Relaxed structures from a DFT study of Se on Ga's site in free-standing monolayer GaSe

They can include metastable forms and reference structures, such as a clean host or a free molecule. Learned potentials proposed many of the starting structures, and made any amorphous part.

A slab (Ga71Se73, charge -1), relaxed in r2SCAN+rVV10:
144
Lattice="22.5035 0 0 -11.2517 19.4886 0 0 0 21" pbc="T T F"
Se 0.013 2.381 7.662
Se 3.81 2.127 7.942
Se -1.904 5.46 7.913
Se 1.905 5.485 7.892
Se -9.31 18.401 7.946
Se 7.533 2.164 7.96
Se 11.271 2.165 7.989
Se 15.013 2.157 8
Se 5.65 5.429 7.955
Se 9.395 5.427 7.983
Se 13.134 5.42 7.997
Se 16.876 5.406 7.991
Se -3.768 8.684 7.988
Se 0 8.692 7.957
Se 3.773 8.694 7.973
Se 7.52 8.69 8.005
Se 11.258 8.686 8.019
Se 14.995 8.679 8.013
Se -5.645 11.938 8.019
Se -1.883 11.925 7.998
Se 1.886 11.928 8.001
Se 5.645 11.94 8.023
Se -3.763 15.165 8.018
Se 0.006 15.161 8.012
Se 3.776 15.167 8.046
Se -5.623 18.406 8.04
Se -1.863 18.397 7.981
Se 1.888 18.397 8.003
Se 9.352 18.381 8.018
Se 18.75 2.089 8.071
Se 9.393 11.948 8.056
Se 13.111 11.947 8.053
Se -7.546 15.202 8.106
Se 5.654 18.402 8.101
Se 7.552 15.209 8.18
Se 11.234 15.218 8.197
Ga 0.051 0.211 8.688
Ga 1.915 3.283 8.96
Ga 7.524 0.005 9.149
Ga -1.853 3.272 9.052
Ga 5.656 3.254 9.108
Ga 9.392 3.252 9.136
Ga -3.756 6.509 9.132
Ga -0.006 6.506 9.072
Ga 3.772 6.517 9.104
Ga 7.516 6.51 9.137
Ga -1.879 9.753 9.138
Ga 1.882 9.753 9.132
Ga 0.008 19.481 9.147
Ga 13.144 3.247 9.154
Ga 16.881 3.24 9.17
Ga 11.262 6.51 9.157
Ga 15.008 6.502 9.156
Ga -5.634 9.768 9.165
Ga 5.638 9.767 9.16
Ga 9.387 9.773 9.186
Ga 13.127 9.771 9.187
Ga -7.512 13.015 9.218
Ga -3.758 13.003 9.174
Ga 0.001 12.994 9.16
Ga 3.76 13 9.188
Ga 7.511 12.999 9.237
Ga -5.625 16.248 9.218
Ga -1.878 16.243 9.164
Ga 1.884 16.241 9.181
Ga -7.501 19.486 9.232
Ga 3.751 19.487 9.189
Ga 11.253 13.017 9.267
Ga -9.392 16.322 9.342
Ga 5.622 16.25 9.276
Ga 9.401 16.322 9.426
Ga 7.545 19.441 9.353
Se 21.928 0.229 10.962
Ga 1.94 3.212 11.383
Ga 5.646 3.235 11.537
Ga -1.867 3.255 11.481
Ga -0.009 6.477 11.505
Ga 3.748 6.464 11.536
Ga 9.384 3.249 11.567
Ga 13.143 3.246 11.586
Ga 16.891 3.226 11.597
Ga 7.506 6.498 11.568
Ga 11.258 6.503 11.587
Ga 15.011 6.495 11.588
Ga 18.756 6.482 11.566
Ga -5.62 9.746 11.596
Ga -1.874 9.73 11.569
Ga 1.873 9.726 11.562
Ga 5.612 9.723 11.591
Ga 9.382 9.761 11.619
Ga 13.129 9.764 11.62
Ga -7.494 13.003 11.645
Ga -3.751 12.988 11.607
Ga -0.004 12.978 11.591
Ga 3.741 12.976 11.62
Ga -5.626 16.243 11.649
Ga -1.88 16.236 11.597
Ga 1.867 16.232 11.614
Ga -3.733 19.479 11.574
Ga -0.009 19.479 11.577
Ga 3.717 19.471 11.615
Ga 7.474 12.961 11.66
Ga 11.249 13.032 11.694
Ga 5.601 16.236 11.706
Ga -7.593 19.397 11.683
Ga -9.373 16.413 11.791
Ga 7.577 19.346 11.813
Ga 9.334 16.381 11.894
Se 0.046 2.002 12.423
Se 1.847 5.333 12.632
Se 3.749 2.189 12.659
Se 7.511 2.171 12.72
Se 11.255 2.166 12.728
Se 18.805 2.183 12.708
Se -1.853 5.4 12.698
Se 5.625 5.402 12.702
Se 9.378 5.413 12.73
Se 13.131 5.415 12.742
Se 16.888 5.41 12.739
Se -3.739 8.642 12.731
Se 0.004 8.622 12.701
Se 3.729 8.611 12.72
Se 7.496 8.648 12.745
Se -1.871 11.883 12.745
Se 1.858 11.873 12.748
Se -5.571 18.429 12.748
Se -1.867 18.406 12.747
Se 15.002 2.168 12.759
Se 11.256 8.655 12.763
Se 15.011 8.656 12.753
Se -5.607 11.89 12.775
Se 5.587 11.853 12.788
Se 9.369 11.894 12.817
Se 13.139 11.904 12.809
Se -7.476 15.137 12.799
Se -3.731 15.144 12.774
Se -0.013 15.139 12.753
Se 3.701 15.122 12.803
Se 7.438 15.073 12.837
Se 1.83 18.401 12.765
Se 5.504 18.406 12.835
Se 11.267 15.175 12.859
Se -9.234 18.401 13.047
Se 9.028 18.233 13.338

A slab (Ga71Se73, charge -2, net moment 1 μB), relaxed in r2SCAN+rVV10:
144
Lattice="22.5035 0 0 -11.2517 19.4886 0 0 0 21" pbc="T T F"
Se 0.019 2.325 7.696
Se 9.283 18.336 7.786
Se -9.311 18.383 7.854
Se 3.753 2.137 8.029
Se 7.506 2.166 7.956
Se 11.263 2.164 7.967
Se 15.022 2.159 7.964
Se -1.881 5.422 7.964
Se 1.89 5.431 7.965
Se 5.635 5.413 7.953
Se 9.387 5.419 7.962
Se 13.137 5.415 7.967
Se 16.889 5.398 7.968
Se -3.756 8.669 7.966
Se 0 8.674 7.955
Se 3.758 8.674 7.954
Se 7.512 8.676 7.974
Se 11.258 8.675 7.978
Se 15.002 8.67 7.981
Se -5.638 11.929 7.981
Se -1.885 11.918 7.974
Se 1.878 11.918 7.972
Se 5.631 11.924 7.971
Se 9.392 11.937 7.995
Se 13.115 11.938 8
Se -3.769 15.167 7.987
Se -0.005 15.161 7.979
Se 3.759 15.161 7.988
Se -5.653 18.419 8.05
Se -1.881 18.402 7.96
Se 1.877 18.4 7.963
Se 5.643 18.405 8.047
Se 18.79 2.106 8.077
Se -7.544 15.194 8.077
Se 7.533 15.184 8.097
Se 11.241 15.221 8.148
Ga -0.032 0.089 8.672
Ga 7.505 0.007 9.141
Ga -1.79 3.219 9.132
Ga 1.833 3.233 9.109
Ga 5.632 3.247 9.133
Ga 9.378 3.245 9.117
Ga 13.151 3.24 9.121
Ga -3.743 6.494 9.127
Ga -0.003 6.499 9.115
Ga 3.761 6.504 9.116
Ga 7.503 6.499 9.117
Ga 11.262 6.502 9.123
Ga 15.021 6.49 9.126
Ga -1.876 9.746 9.122
Ga 1.877 9.745 9.118
Ga -5.622 9.76 9.131
Ga 5.626 9.759 9.123
Ga 9.385 9.77 9.139
Ga 13.129 9.768 9.142
Ga -3.761 13.004 9.141
Ga -0.003 12.994 9.129
Ga 3.756 13 9.14
Ga -1.887 16.245 9.135
Ga 1.881 16.242 9.137
Ga 0 19.477 9.118
Ga 3.752 19.485 9.147
Ga 16.9 3.229 9.15
Ga -7.511 13.007 9.174
Ga 7.505 12.993 9.171
Ga 11.25 13.02 9.204
Ga -5.634 16.248 9.194
Ga 5.619 16.246 9.203
Ga -7.579 19.462 9.242
Ga -9.395 16.36 9.29
Ga 9.378 16.374 9.303
Ga 7.604 19.407 9.26
Se 22.053 0.09 10.929
Ga 9.376 3.244 11.548
Ga -0.003 6.487 11.547
Ga 3.752 6.492 11.543
Ga 7.5 6.494 11.548
Ga 1.874 9.736 11.55
Ga -0.003 19.474 11.549
Ga -1.747 3.178 11.569
Ga 1.807 3.2 11.556
Ga 5.622 3.235 11.558
Ga 13.154 3.239 11.553
Ga 16.915 3.214 11.574
Ga -3.732 6.482 11.557
Ga 11.262 6.498 11.553
Ga 15.025 6.485 11.558
Ga -5.613 9.747 11.562
Ga -1.873 9.737 11.554
Ga 5.614 9.741 11.554
Ga 9.383 9.765 11.571
Ga 13.131 9.764 11.574
Ga -7.493 13 11.599
Ga -3.755 12.996 11.575
Ga -0.004 12.987 11.559
Ga 3.748 12.991 11.573
Ga 7.479 12.972 11.592
Ga 11.249 13.035 11.629
Ga -5.634 16.247 11.622
Ga -1.884 16.24 11.568
Ga 1.875 16.237 11.571
Ga 5.615 16.248 11.632
Ga -3.74 19.482 11.564
Ga 3.741 19.469 11.571
Ga -9.378 16.446 11.746
Ga -7.65 19.398 11.702
Ga 7.693 19.355 11.717
Ga 9.348 16.428 11.778
Se 3.745 2.183 12.683
Se 7.515 2.172 12.717
Se 11.26 2.164 12.695
Se 15.009 2.162 12.725
Se 18.809 2.154 12.676
Se -1.87 5.417 12.696
Se 1.887 5.417 12.674
Se 5.632 5.417 12.706
Se 9.384 5.415 12.702
Se 13.135 5.411 12.706
Se 16.891 5.403 12.717
Se -3.745 8.655 12.712
Se 0.003 8.66 12.706
Se 3.747 8.653 12.708
Se 7.501 8.659 12.704
Se 11.256 8.656 12.718
Se 15.011 8.655 12.71
Se -5.61 11.891 12.737
Se -1.874 11.9 12.715
Se 1.866 11.896 12.712
Se 5.598 11.875 12.738
Se -7.487 15.127 12.749
Se -3.733 15.148 12.745
Se -0.007 15.149 12.715
Se 3.716 15.136 12.749
Se 7.459 15.088 12.744
Se -5.58 18.429 12.722
Se -1.861 18.406 12.723
Se 1.846 18.402 12.724
Se 5.556 18.416 12.741
Se 0.047 2.226 12.841
Se 9.37 11.901 12.757
Se 13.133 11.904 12.757
Se 11.252 15.184 12.765
Se -9.187 18.338 13.132
Se 9.036 18.208 13.304

A slab (Ga71Se73, charge +1, net moment 2 μB), relaxed in HSE06:
144
Lattice="22.6561 0 0 -11.328 19.6207 0 0 0 21" pbc="T T F"
Se 0.001 2.32 7.989
Se -1.909 5.497 8.025
Se 1.91 5.499 8.025
Se 3.818 2.159 8.056
Se 7.568 2.179 8.088
Se 11.329 2.181 8.092
Se 15.09 2.179 8.089
Se 18.841 2.159 8.059
Se 5.679 5.457 8.083
Se 9.446 5.456 8.092
Se 13.211 5.456 8.092
Se 16.979 5.457 8.083
Se -3.789 8.741 8.083
Se 0.001 8.74 8.072
Se 3.791 8.741 8.083
Se 7.561 8.731 8.099
Se 11.329 8.73 8.105
Se 15.097 8.731 8.099
Se -5.673 12.004 8.107
Se -1.891 12.001 8.094
Se 1.893 12.001 8.094
Se 5.675 12.004 8.108
Se 9.446 12.001 8.124
Se 13.211 12.001 8.123
Se -7.566 15.277 8.145
Se -3.782 15.264 8.111
Se 0.001 15.263 8.102
Se 3.784 15.265 8.113
Se 7.568 15.277 8.148
Se -9.405 18.521 8.137
Se -5.66 18.527 8.12
Se -1.884 18.527 8.095
Se 1.887 18.527 8.096
Se 5.663 18.527 8.122
Se 9.409 18.522 8.144
Se 11.329 15.27 8.163
Ga 0.004 0.122 8.911
Ga 1.965 3.328 9.142
Ga 20.694 3.327 9.146
Ga 11.329 0.003 9.249
Ga 5.694 3.281 9.234
Ga 9.451 3.278 9.247
Ga 13.207 3.278 9.248
Ga 16.965 3.281 9.235
Ga 7.566 6.55 9.247
Ga 15.091 6.55 9.246
Ga 0 6.555 9.192
Ga 3.796 6.564 9.223
Ga 18.861 6.564 9.223
Ga -1.893 9.82 9.236
Ga 1.894 9.82 9.236
Ga 3.818 0.021 9.288
Ga 7.572 0.005 9.254
Ga 15.087 0.005 9.255
Ga 18.84 0.021 9.291
Ga 11.328 6.547 9.253
Ga 5.676 9.821 9.254
Ga 9.445 9.813 9.267
Ga 13.213 9.812 9.266
Ga 16.982 9.82 9.253
Ga -3.776 13.082 9.26
Ga 0.001 13.083 9.252
Ga 3.779 13.082 9.261
Ga 7.556 13.076 9.28
Ga 11.329 13.067 9.298
Ga 15.102 13.076 9.279
Ga -5.655 16.349 9.283
Ga 5.657 16.349 9.285
Ga 9.448 16.325 9.335
Ga 13.211 16.324 9.333
Ga -1.885 16.351 9.258
Ga 1.887 16.351 9.259
Se -0.009 0.15 11.433
Ga 2.016 3.328 11.583
Ga 20.643 3.33 11.588
Ga 0.001 6.541 11.649
Ga 7.585 0.003 11.709
Ga 11.328 0.002 11.706
Ga 15.071 0.003 11.711
Ga 5.691 3.273 11.694
Ga 9.45 3.278 11.704
Ga 13.208 3.278 11.705
Ga 16.966 3.274 11.695
Ga 3.793 6.546 11.683
Ga 7.563 6.544 11.703
Ga 11.328 6.543 11.711
Ga 15.095 6.544 11.703
Ga 18.864 6.547 11.683
Ga -1.889 9.805 11.692
Ga 1.89 9.806 11.693
Ga 5.666 9.803 11.711
Ga 9.442 9.806 11.724
Ga 13.215 9.805 11.724
Ga 16.991 9.803 11.71
Ga -3.77 13.07 11.717
Ga 0.001 13.073 11.708
Ga 3.771 13.07 11.718
Ga 7.543 13.053 11.737
Ga 15.115 13.054 11.735
Ga -5.642 16.339 11.739
Ga -1.88 16.347 11.715
Ga 1.882 16.347 11.716
Ga 5.643 16.339 11.741
Ga -7.501 19.598 11.745
Ga 7.498 19.598 11.748
Ga 11.329 13.067 11.755
Ga -9.41 16.316 11.79
Ga 9.413 16.314 11.792
Se 0.003 2.191 12.599
Se 3.777 2.19 12.843
Se 18.881 2.191 12.845
Se -1.877 5.435 12.819
Se 1.877 5.432 12.818
Se 5.664 5.448 12.846
Se 16.993 5.449 12.846
Se 0.001 8.695 12.831
Se 7.56 2.185 12.86
Se 11.329 2.182 12.861
Se 15.097 2.185 12.861
Se 9.441 5.452 12.864
Se 13.216 5.452 12.864
Se -3.769 8.707 12.852
Se 3.77 8.706 12.853
Se 7.55 8.714 12.869
Se 11.329 8.715 12.876
Se 15.108 8.714 12.868
Se -5.65 11.972 12.879
Se -1.881 11.973 12.862
Se 1.883 11.973 12.863
Se 5.651 11.972 12.88
Se 9.435 11.979 12.895
Se 13.223 11.979 12.894
Se -7.517 15.229 12.906
Se -3.758 15.248 12.879
Se 3.759 15.247 12.881
Se 7.518 15.228 12.908
Se 0.001 15.251 12.868
Se 11.33 15.252 12.922
Se -5.613 18.528 12.886
Se -1.874 18.529 12.869
Se 1.874 18.529 12.87
Se 5.611 18.528 12.89
Se -9.264 18.446 13.007
Se 9.26 18.444 13.011

A slab (Ga71Se73, charge +1), relaxed in HSE06:
144
Lattice="22.6561 0 0 -11.328 19.6207 0 0 0 21" pbc="T T F"
Se -7.507 15.206 7.846
Se 7.508 15.206 7.845
Se 11.328 15.185 7.787
Se -9.338 18.449 7.846
Se 9.338 18.449 7.845
Se 7.538 8.692 7.932
Se 11.328 8.688 7.92
Se 15.119 8.692 7.932
Se 9.425 11.943 7.885
Se 13.232 11.943 7.885
Se -5.642 11.961 7.913
Se -1.88 11.981 7.945
Se 1.88 11.981 7.945
Se 5.642 11.961 7.912
Se -3.763 15.259 7.919
Se 0 15.266 7.935
Se 3.763 15.259 7.919
Se -5.649 18.54 7.914
Se 5.65 18.54 7.913
Se 3.725 2.241 8.015
Se 7.536 2.188 7.972
Se 11.328 2.181 7.96
Se 15.121 2.188 7.971
Se 18.931 2.241 8.015
Se 5.649 5.443 7.974
Se 9.434 5.437 7.953
Se 13.223 5.437 7.953
Se 17.008 5.444 7.975
Se -3.756 8.701 7.956
Se 0 8.694 7.995
Se 3.756 8.701 7.956
Se -1.888 18.542 7.952
Se 1.888 18.542 7.952
Se 0 2.154 8.149
Se -1.862 5.403 8.086
Se 1.863 5.403 8.086
Ga 11.328 19.446 8.684
Ga 9.43 16.223 8.943
Ga 13.226 16.223 8.943
Ga 3.825 0.039 9.047
Ga 18.831 0.039 9.046
Ga 7.538 13.036 9.038
Ga 11.328 13.014 9.007
Ga 15.119 13.036 9.039
Ga -5.658 16.34 9.044
Ga 5.659 16.34 9.043
Ga 7.559 0.008 9.107
Ga 11.328 0.007 9.113
Ga 15.097 0.008 9.106
Ga 5.667 3.286 9.149
Ga 9.44 3.27 9.118
Ga 13.216 3.27 9.118
Ga 16.99 3.286 9.149
Ga 7.548 6.527 9.112
Ga 11.328 6.521 9.099
Ga 15.108 6.527 9.112
Ga -5.653 9.788 9.089
Ga -1.885 9.808 9.124
Ga 1.885 9.808 9.124
Ga 5.654 9.788 9.089
Ga 9.435 9.77 9.068
Ga 13.221 9.77 9.068
Ga -3.77 13.073 9.078
Ga 0 13.084 9.097
Ga 3.771 13.073 9.077
Ga -1.883 16.354 9.091
Ga 1.884 16.354 9.09
Ga -3.779 6.546 9.153
Ga 3.78 6.546 9.153
Ga 0 6.553 9.225
Ga 1.904 3.279 9.35
Ga 20.753 3.279 9.35
Se 11.329 19.468 11.301
Ga 9.449 16.184 11.384
Ga 13.208 16.183 11.385
Ga 3.841 0.106 11.492
Ga 18.815 0.106 11.491
Ga -5.672 9.823 11.546
Ga 5.673 9.823 11.545
Ga 9.44 9.779 11.524
Ga 13.217 9.779 11.524
Ga 11.328 13.01 11.469
Ga -3.783 13.094 11.534
Ga 3.783 13.094 11.534
Ga 7.556 13.054 11.498
Ga 15.101 13.054 11.499
Ga -5.673 16.35 11.499
Ga -1.89 16.362 11.546
Ga 1.891 16.362 11.546
Ga 5.674 16.35 11.498
Ga 7.545 0.015 11.568
Ga 11.328 0.009 11.571
Ga 15.112 0.015 11.567
Ga 5.654 3.291 11.609
Ga 9.44 3.27 11.576
Ga 13.216 3.27 11.576
Ga 17.002 3.292 11.608
Ga 7.553 6.535 11.569
Ga 11.328 6.526 11.556
Ga 15.103 6.535 11.569
Ga -3.791 6.598 11.604
Ga 3.792 6.598 11.604
Ga -1.894 9.841 11.582
Ga 1.894 9.841 11.582
Ga 0 13.103 11.553
Ga 0 6.594 11.679
Ga -1.772 3.326 11.826
Ga 1.772 3.326 11.827
Se -9.524 18.456 12.468
Se 9.525 18.457 12.467
Se 11.328 15.211 12.614
Se -7.578 15.263 12.645
Se 7.578 15.263 12.644
Se 7.549 2.178 12.735
Se 11.328 2.179 12.73
Se 15.108 2.178 12.735
Se 9.443 5.449 12.723
Se 13.213 5.449 12.723
Se 5.672 5.468 12.75
Se 16.984 5.468 12.75
Se 7.557 8.727 12.702
Se 11.328 8.716 12.693
Se 15.1 8.726 12.703
Se -3.801 8.784 12.739
Se 3.802 8.784 12.738
Se -5.682 12.015 12.685
Se -1.898 12.035 12.71
Se 1.899 12.035 12.71
Se 5.683 12.016 12.684
Se 9.445 11.978 12.653
Se 13.211 11.978 12.653
Se -3.802 15.282 12.68
Se 0 15.284 12.705
Se 3.803 15.282 12.68
Se -5.725 18.517 12.687
Se -1.903 18.533 12.714
Se 1.903 18.533 12.714
Se 5.725 18.517 12.686
Se 3.778 2.169 12.779
Se 18.879 2.168 12.778
Se -1.941 5.578 12.813
Se 1.942 5.578 12.813
Se 0 8.801 12.768
Se 0 2.558 13.213

A slab (Ga71Se73, net moment 1 μB), relaxed in HSE06:
144
Lattice="22.6561 0 0 -11.328 19.6207 0 0 0 21" pbc="T T F"
Se -0.009 2.347 7.743
Se 18.824 2.168 7.847
Se -1.918 5.521 7.828
Se 7.541 2.172 7.95
Se 11.305 2.18 7.927
Se 15.069 2.183 7.895
Se 5.665 5.438 7.941
Se 1.91 5.49 7.867
Se 9.43 5.453 7.937
Se 13.194 5.462 7.917
Se 16.965 5.47 7.889
Se -0.001 8.748 7.899
Se 3.789 8.736 7.926
Se 7.555 8.73 7.947
Se 11.32 8.737 7.947
Se 15.085 8.745 7.931
Se -3.798 8.756 7.903
Se -1.9 12.011 7.935
Se 1.89 12.002 7.928
Se 5.677 12.006 7.948
Se -0.013 15.265 7.943
Se 3.777 15.262 7.937
Se -1.911 18.524 7.944
Se 1.867 18.526 7.918
Se 5.639 18.525 7.921
Se 9.382 18.519 7.898
Se 3.795 2.106 7.994
Se -5.682 12.023 7.951
Se 9.454 12.015 7.975
Se 13.204 12.018 7.977
Se -3.805 15.276 7.983
Se 7.575 15.28 7.98
Se -9.449 18.536 8.03
Se -7.6 15.313 8.095
Se 11.368 15.302 8.082
Se -5.716 18.536 8.071
Ga -0.072 0.172 8.747
Ga 20.699 3.331 8.919
Ga 1.921 3.31 8.995
Ga 16.955 3.284 9.028
Ga -0.004 6.555 9.012
Ga 18.853 6.571 9.03
Ga 7.553 0.003 9.133
Ga 15.076 0.006 9.062
Ga 18.84 0.013 9.067
Ga 5.668 3.263 9.116
Ga 9.425 3.272 9.093
Ga 13.192 3.278 9.066
Ga 7.549 6.544 9.094
Ga 3.786 6.556 9.071
Ga 11.315 6.551 9.087
Ga 15.081 6.557 9.063
Ga -1.898 9.824 9.062
Ga 1.891 9.82 9.07
Ga 5.67 9.823 9.095
Ga 9.439 9.824 9.11
Ga 13.204 9.829 9.107
Ga 16.975 9.835 9.082
Ga -3.787 13.091 9.114
Ga -0.003 13.084 9.088
Ga 3.777 13.085 9.092
Ga 7.559 13.089 9.121
Ga -1.9 16.353 9.114
Ga 1.881 16.352 9.084
Ga 5.657 16.354 9.099
Ga -0.018 19.618 9.081
Ga 11.331 13.088 9.17
Ga 15.094 13.084 9.153
Ga -5.664 16.352 9.211
Ga 9.447 16.364 9.172
Ga -9.455 16.401 9.343
Ga -7.594 19.6 9.304
Se 0.103 0.14 11.182
Ga 1.969 3.3 11.441
Ga 20.652 3.316 11.361
Ga 15.083 0.003 11.516
Ga 9.429 3.272 11.55
Ga 13.2 3.277 11.522
Ga 16.961 3.275 11.486
Ga -0.003 6.534 11.469
Ga 3.781 6.536 11.53
Ga 11.318 6.545 11.543
Ga 15.089 6.546 11.519
Ga 18.865 6.54 11.488
Ga -5.659 9.798 11.538
Ga -1.888 9.8 11.518
Ga 1.889 9.803 11.525
Ga 0.006 13.071 11.543
Ga 3.775 13.074 11.548
Ga 1.889 16.348 11.541
Ga 0.005 19.617 11.537
Ga 7.531 19.598 11.525
Ga 5.661 3.248 11.572
Ga 7.546 6.539 11.55
Ga 5.662 9.807 11.551
Ga 9.437 9.816 11.567
Ga 13.209 9.817 11.564
Ga -7.524 13.044 11.602
Ga -3.767 13.067 11.572
Ga 7.55 13.073 11.577
Ga 11.337 13.093 11.624
Ga -1.877 16.343 11.572
Ga 5.654 16.349 11.554
Ga 9.433 16.361 11.632
Ga -3.737 19.608 11.582
Ga -5.638 16.335 11.664
Ga -9.374 16.454 11.83
Ga -7.623 19.488 11.789
Se -0.053 2.155 12.394
Se 18.872 2.197 12.615
Se -1.887 5.42 12.613
Se 16.989 5.445 12.648
Se 3.741 2.197 12.712
Se 7.559 2.184 12.724
Se 11.329 2.182 12.686
Se 15.097 2.188 12.663
Se 1.859 5.434 12.65
Se 5.653 5.449 12.699
Se 9.436 5.453 12.701
Se 13.213 5.451 12.682
Se -3.765 8.69 12.67
Se -0.003 8.69 12.655
Se 3.765 8.708 12.688
Se 7.544 8.716 12.707
Se 11.323 8.714 12.71
Se 15.107 8.709 12.691
Se -5.629 11.939 12.73
Se -1.869 11.961 12.696
Se 1.889 11.972 12.693
Se 5.652 11.98 12.712
Se 9.429 11.983 12.74
Se 0.02 15.246 12.702
Se 3.769 15.255 12.701
Se 7.523 15.252 12.728
Se -1.84 18.525 12.724
Se 1.893 18.532 12.688
Se 5.631 18.544 12.682
Se 13.223 11.97 12.751
Se -7.488 15.162 12.792
Se -3.725 15.226 12.755
Se 11.309 15.261 12.787
Se -5.554 18.529 12.778
Se 9.309 18.512 12.79
Se -9.102 18.335 13.257

A slab (Ga71Se73, net moment 1 μB), relaxed in HSE06:
144
Lattice="22.6561 0 0 -11.328 19.6207 0 0 0 21" pbc="T T F"
Se -9.301 18.456 7.933
Se -7.529 15.219 8.047
Se -5.61 18.52 8.04
Se 0.02 2.242 8.149
Se 3.771 2.246 8.069
Se 7.565 2.188 8.093
Se 11.344 2.181 8.114
Se 15.123 2.177 8.146
Se 13.227 5.444 8.121
Se 17.004 5.437 8.142
Se 1.885 5.455 8.148
Se 5.67 5.47 8.097
Se 9.449 5.453 8.104
Se -3.766 8.703 8.121
Se -0.001 8.709 8.133
Se 3.773 8.729 8.105
Se 7.555 8.726 8.106
Se 11.331 8.716 8.11
Se 15.11 8.708 8.116
Se -5.655 11.969 8.103
Se -1.882 11.982 8.112
Se 1.888 11.991 8.119
Se 5.66 11.993 8.116
Se 9.435 11.99 8.118
Se 13.214 11.981 8.109
Se -3.761 15.251 8.091
Se 0.01 15.26 8.11
Se 3.783 15.267 8.139
Se 7.544 15.259 8.142
Se 11.297 15.26 8.137
Se -1.866 18.533 8.098
Se 1.902 18.532 8.127
Se 18.905 2.182 8.2
Se -1.876 5.418 8.182
Se 5.685 18.534 8.18
Se 9.4 18.504 8.153
Ga -11.204 19.593 8.865
Ga 3.844 0.043 9.124
Ga 7.573 0.005 9.236
Ga 5.68 3.291 9.243
Ga -7.541 13.061 9.247
Ga -9.411 16.308 9.206
Ga -5.662 16.338 9.213
Ga 11.338 0.003 9.269
Ga 15.103 0.003 9.303
Ga 9.452 3.275 9.256
Ga 13.226 3.269 9.281
Ga 16.996 3.273 9.323
Ga -3.77 6.534 9.303
Ga 0.003 6.542 9.322
Ga 7.559 6.545 9.257
Ga 11.335 6.536 9.265
Ga 15.113 6.532 9.281
Ga 3.784 6.556 9.27
Ga -5.654 9.792 9.267
Ga -1.886 9.804 9.278
Ga 1.887 9.809 9.275
Ga 5.661 9.808 9.262
Ga 9.442 9.805 9.265
Ga 13.22 9.798 9.264
Ga -3.772 13.071 9.253
Ga 0 13.08 9.267
Ga 3.774 13.078 9.277
Ga 7.544 13.071 9.28
Ga 11.327 13.062 9.272
Ga 5.666 16.342 9.314
Ga 9.422 16.319 9.348
Ga -1.88 16.351 9.251
Ga 1.887 16.352 9.279
Ga 18.87 0.025 9.366
Ga 1.927 3.305 9.366
Ga 20.763 3.272 9.423
Se 11.299 18.751 11.164
Ga 3.83 0.097 11.566
Ga 7.538 0.01 11.694
Ga 11.31 0.004 11.726
Ga 5.659 3.289 11.701
Ga 9.441 3.271 11.713
Ga 13.218 3.269 11.738
Ga 7.554 6.54 11.713
Ga 11.331 6.535 11.722
Ga 15.11 6.534 11.737
Ga 3.771 6.558 11.724
Ga -5.66 9.803 11.722
Ga -1.892 9.815 11.735
Ga 1.884 9.812 11.732
Ga 5.656 9.801 11.717
Ga 9.442 9.801 11.721
Ga 13.218 9.799 11.72
Ga 7.527 13.047 11.737
Ga -3.781 13.082 11.709
Ga -0.009 13.084 11.723
Ga 3.764 13.074 11.733
Ga 11.324 13.065 11.727
Ga 15.111 13.06 11.707
Ga -5.676 16.344 11.671
Ga 13.262 16.259 11.658
Ga -1.896 16.356 11.706
Ga 1.869 16.352 11.735
Ga 15.071 0.002 11.758
Ga 18.84 0.002 11.824
Ga 1.786 3.263 11.829
Ga 17.008 3.269 11.779
Ga -3.765 6.547 11.757
Ga 0 6.544 11.78
Ga 5.644 16.331 11.772
Ga 9.357 16.302 11.807
Ga -1.772 3.233 11.885
Se -9.49 18.573 12.597
Se 3.789 2.174 12.842
Se -3.795 15.275 12.844
Se -5.727 18.536 12.805
Se 7.543 2.181 12.85
Se 11.318 2.181 12.878
Se 15.093 2.181 12.908
Se 18.88 2.185 12.945
Se 9.439 5.447 12.869
Se -1.902 5.49 12.925
Se 1.921 5.496 12.902
Se 5.669 5.456 12.864
Se 13.213 5.451 12.885
Se 16.99 5.461 12.907
Se -3.783 8.739 12.893
Se -0.003 8.746 12.897
Se 3.78 8.733 12.882
Se 7.552 8.717 12.869
Se 11.329 8.715 12.874
Se 15.104 8.721 12.878
Se -5.664 11.989 12.866
Se -1.9 12.005 12.875
Se 1.874 11.995 12.881
Se 5.645 11.965 12.885
Se 9.438 11.979 12.88
Se 13.221 11.983 12.868
Se -7.524 15.238 12.872
Se 3.742 15.249 12.897
Se 7.487 15.18 12.948
Se -0.024 15.265 12.877
Se 11.349 15.262 12.857
Se -1.921 18.533 12.862
Se 1.851 18.528 12.895
Se 5.606 18.514 12.926
Se 0.034 2.25 13.05
Se 9.238 18.411 13.067
